Relaxed structures from a DFT study of the aqueous cleavage of the Ge-Si bond of Ge(SiH3)F2-SiH3 (a cluster model of SiGe) by HF2⁻; 3 further explicit waters

They can include metastable forms and fragments. Learned potentials proposed many of the starting structures.

The reactants' complex (4 F, 1 Ge, 13 H, 3 O and 2 Si atoms, charge -1, singlet), relaxed in B3LYP-D4 in a continuum of water:
23
pbc="F F F"
F -2.258 -0.643 2.239
Ge -0.783 0.2 1.559
F -0.545 1.211 3.069
Si 0.949 -1.442 1.597
Si -1.633 1.717 -0.075
F -2.509 -3.23 -0.241
F -1.257 -1.27 -0.489
O 1.492 1.62 0.886
O 2.198 1.017 -1.684
O 0.418 -0.894 -2.464
H 0.334 -2.782 1.76
H 1.85 -1.178 2.748
H 1.721 -1.384 0.338
H -0.849 1.618 -1.324
H -1.542 3.1 0.459
H -3.057 1.391 -0.336
H 1.756 1.463 -0.055
H -1.962 -2.374 -0.346
H 1.405 2.58 0.972
H -0.218 -1.067 -1.721
H 2.071 1.76 -2.293
H 0.869 -1.739 -2.613
H 1.551 0.326 -1.986

The products' complex (4 F, 1 Ge, 13 H, 3 O and 2 Si atoms, charge -1, singlet), relaxed in B3LYP-D4 in a continuum of water:
23
pbc="F F F"
F 0.662 0.815 -1.643
Ge -0.986 1.509 -1.44
F -0.259 3.181 -1.809
Si -2.035 2.074 0.636
Si 1.985 0.897 1.344
F -1.777 1.537 -3.043
F -1.603 -0.296 -1.287
O 1.827 -1.747 -1.879
O -1.338 -1.967 0.803
O 1.054 -3.23 0.365
H -1.645 3.441 1.042
H -1.604 1.069 1.634
H -3.496 1.982 0.403
H 3.093 0.743 0.373
H 1.22 2.132 1.041
H 2.547 1.008 2.714
H 1.565 -2.278 -1.093
H -1.435 -1.344 0.047
H 1.373 -0.893 -1.764
H 0.853 -4.149 0.135
H -1.258 -1.394 1.581
H 0.176 -2.815 0.557
H 1.082 -0.274 1.282

An intermediate (4 F, 1 Ge, 13 H, 3 O and 2 Si atoms, charge -1, singlet), relaxed in B3LYP-D4 in a continuum of water:
23
pbc="F F F"
F -2.084 1.088 0.744
Ge -0.537 -0.022 1.123
F -1.185 -1.155 -0.164
Si 1.044 1.632 0.397
Si -1.279 -0.715 3.292
F 0.101 1.023 -3.139
F 0.975 -1.313 1.293
O 2.455 -1.884 -0.838
O 0.333 -1.246 -2.386
O -2.312 1.816 -1.884
H 0.366 2.831 -0.152
H 1.822 2.021 1.602
H 1.967 1.059 -0.609
H -2.487 0.032 3.723
H -1.585 -2.167 3.232
H -0.181 -0.485 4.264
H 1.966 -1.679 -0.002
H 1.2 -1.439 -1.935
H 3.19 -1.253 -0.861
H 0.242 0.051 -2.819
H -0.317 -1.305 -1.651
H -1.463 1.557 -2.291
H -2.232 1.554 -0.942

An intermediate (4 F, 1 Ge, 13 H, 3 O and 2 Si atoms, charge -1, singlet), relaxed in B3LYP-D4 in a continuum of water:
23
pbc="F F F"
F -2.417 -1.925 -1.533
Ge -0.824 -1.292 -0.804
F -1.409 0.425 -0.949
Si -1.191 -2.123 1.42
Si 0.678 -1.862 -2.585
F 1.818 1.954 -1.241
F 0.766 3.734 -0.268
O 1.126 -0.246 0.044
O 0.536 0.798 2.49
O -1.158 2.383 1.043
H -1.994 -1.116 2.155
H 0.098 -2.368 2.105
H -1.954 -3.388 1.297
H 1.689 -2.803 -2.046
H -0.08 -2.504 -3.685
H 1.336 -0.624 -3.067
H -1.355 1.698 0.376
H 1.387 0.559 -0.475
H 0.997 0.091 0.967
H -0.097 1.438 2.073
H 1.252 1.346 2.845
H 1.294 2.863 -0.755
H -0.498 2.96 0.593

An intermediate (4 F, 1 Ge, 13 H, 3 O and 2 Si atoms, charge -1, singlet), relaxed in B3LYP-D4 in a continuum of water:
23
pbc="F F F"
F 2.956 0.718 -0.844
Ge 1.569 -0.228 0.094
F 0.024 -1.323 0.934
Si 2.979 -1.908 1.053
Si 0.727 1.801 1.051
F -2.708 2.165 -1.228
F -3.196 1.241 0.84
O 0.823 -0.695 -1.528
O -1.772 -0.309 -2.129
O -2.331 -1.001 0.264
H 2.586 -3.235 0.513
H 4.412 -1.664 0.747
H 2.798 -1.916 2.528
H -0.309 1.552 2.083
H 0.155 2.638 -0.034
H 1.862 2.535 1.67
H -2.69 -0.098 0.612
H -2.938 1.777 -0.278
H 1.407 -0.359 -2.227
H -0.79 -0.373 -1.978
H -2 0.637 -2.014
H -1.37 -1.132 0.614
H -2.192 -0.822 -0.744

An intermediate (4 F, 1 Ge, 13 H, 3 O and 2 Si atoms, charge -1, singlet), relaxed in B3LYP-D4 in a continuum of water:
23
pbc="F F F"
F 2.469 0.823 1.388
Ge 0.861 -0.045 0.903
F 1.287 0.411 -0.954
Si 1.855 -2.203 0.365
Si -0.054 -0.095 3.162
F -0.924 -0.756 0.183
F 0.019 1.715 0.787
O -1.996 0.234 -1.788
O 0.109 0.015 -3.239
O -1.694 2.631 -0.947
H 3.333 -2.117 0.171
H 1.629 -3.209 1.446
H 1.288 -2.787 -0.885
H 0.247 -1.382 3.86
H -1.537 0.061 3.182
H 0.507 0.99 4.019
H 0.277 -0.884 -3.56
H -1.986 1.23 -1.529
H -1.597 -0.229 -0.947
H -1.254 0.126 -2.486
H 0.655 0.112 -2.413
H -1.043 2.354 -0.246
H -2.451 3.007 -0.472

An intermediate (4 F, 1 Ge, 13 H, 3 O and 2 Si atoms, charge -1, singlet), relaxed in B3LYP-D4 in a continuum of water:
23
pbc="F F F"
F 3.629 1.425 0.42
Ge 2.606 0.368 -0.72
F 4.067 0.045 -1.691
Si 1.685 -0.945 1.059
Si -2.359 0.173 2.014
F 1.638 -0.564 -2.113
F 1.841 1.87 -1.355
O -1.985 -1.918 -0.497
O -0.904 -0.297 -2.1
O -0.923 1.961 -0.888
H 0.843 -0.018 1.847
H 0.897 -2.065 0.505
H 2.829 -1.434 1.863
H -3.661 0.763 2.552
H -1.694 1.52 1.693
H -1.668 -0.025 3.359
H -1.329 -1.004 -1.453
H -1.343 -2.586 -0.203
H -2.148 -1.336 0.327
H -0.983 0.615 -1.628
H 0.086 -0.472 -2.149
H 0.04 2.129 -0.891
H -1.16 1.794 0.047
